Relaxed point defects in SrV11As8O35 (P4)

Each is one defect in a periodic cell, named by the atoms that it adds and removes. Nearby atoms may have rearranged, and its site needn't be the most stable one. Unless it was free, the lattice is the bulk crystal's, which may come from another functional.

One As vacancy (As15O70Sr2V22, net moment 7 μB), relaxed in r2SCAN+U:
109
Lattice="9.0067 9.0067 -0.0002 0 18.0135 -0.0002 18.0133 9.0066 9.4364" pbc="T T T"
As 6.198 16.049 1.166
As 2.717 1.914 1.274
As 2.737 10.882 1.347
As 10.959 15.249 1.267
As 7.107 20.81 1.316
As 10.886 24.253 1.331
As 6.265 7.085 1.433
As 7.095 11.721 1.358
O 7.853 16.163 1.811
O 10.804 16.849 2.025
O 7.231 19.177 2
O 10.135 10.803 2.062
O 6.103 14.482 2.12
O 10.151 19.771 2.13
O 10.801 25.867 2.064
O 7.859 7.199 2.21
O 7.217 10.143 2.164
O 5.497 11.88 2.235
O 11.891 12.505 2.173
O 12.517 15.106 2.224
O 5.511 20.913 2.205
O 11.896 21.497 2.219
O 12.504 24.109 2.183
O 6.117 5.491 2.322
O 5.421 17.106 2.439
O 9.888 14.393 2.475
O 12.624 27.904 2.475
O 8.101 12.631 2.589
O 12.617 18.887 2.584
O 8.124 21.615 2.597
O 9.895 23.402 2.596
O 5.388 8.108 2.655
V 13.491 13.485 2.813
V 7.958 14.556 2.844
V 13.51 22.508 2.77
V 10.045 12.512 2.935
V 5.523 19.039 2.865
V 12.536 25.973 2.89
V 12.479 16.956 2.968
Sr 8.936 17.908 3.05
V 14.504 19.054 3.024
V 10.06 21.496 2.978
V 7.967 5.486 3.074
Sr 9.037 9.004 3.197
O 13.423 13.424 4.412
O 13.529 22.542 4.374
O 16.954 24.016 4.399
O 10.1 12.273 4.533
O 12.15 16.927 4.547
O 12.34 25.956 4.492
O 14.803 28.041 4.457
O 14.715 19.139 4.622
O 10.134 21.287 4.579
O 16.989 14.667 4.679
As 16.209 11.695 5.938
As 19.824 15.373 5.928
As 11.709 10.79 5.994
As 11.672 19.817 6.01
As 16.234 20.71 6.012
As 19.771 24.373 6.02
As 15.347 25.257 5.993
O 14.589 11.814 6.737
O 15.131 14.436 6.657
O 17.179 16.547 6.684
O 16.415 10.107 6.839
O 21.418 15.188 6.766
O 19.687 17.022 6.79
O 19.075 19.599 6.814
O 14.618 20.857 6.788
O 20.844 21.411 6.776
O 15.199 23.623 6.751
O 21.411 24.204 6.791
O 16.966 25.419 6.837
O 19.659 25.989 6.836
O 19.068 28.68 6.837
O 20.865 30.435 6.8
O 16.451 19.114 6.893
O 17.11 12.741 7.083
O 18.827 14.459 7.066
V 16.744 14.727 7.144
V 22.547 22.514 7.125
O 21.653 18.906 7.245
O 17.14 21.668 7.233
V 22.527 31.536 7.165
O 14.42 8.134 7.254
O 14.318 17.13 7.298
V 17.992 17.946 7.293
O 18.902 23.42 7.281
O 21.593 27.871 7.272
V 18.035 27.048 7.421
V 19.006 12.564 7.55
V 21.649 25.951 7.538
V 21.507 16.987 7.619
V 14.533 19.027 7.602
V 23.577 19.064 7.634
V 19.053 21.476 7.616
V 16.976 23.581 7.65
O 16.661 14.819 8.726
O 22.555 22.534 8.706
O 22.54 31.559 8.743
O 17.987 17.863 8.862
O 18.031 27.041 8.995
O 19.105 12.507 9.141
O 21.462 25.788 9.116
O 21.408 16.822 9.203
O 23.671 19.229 9.22
O 19.193 21.351 9.199
O 23.625 28.235 9.181
O 25.813 32.68 9.233
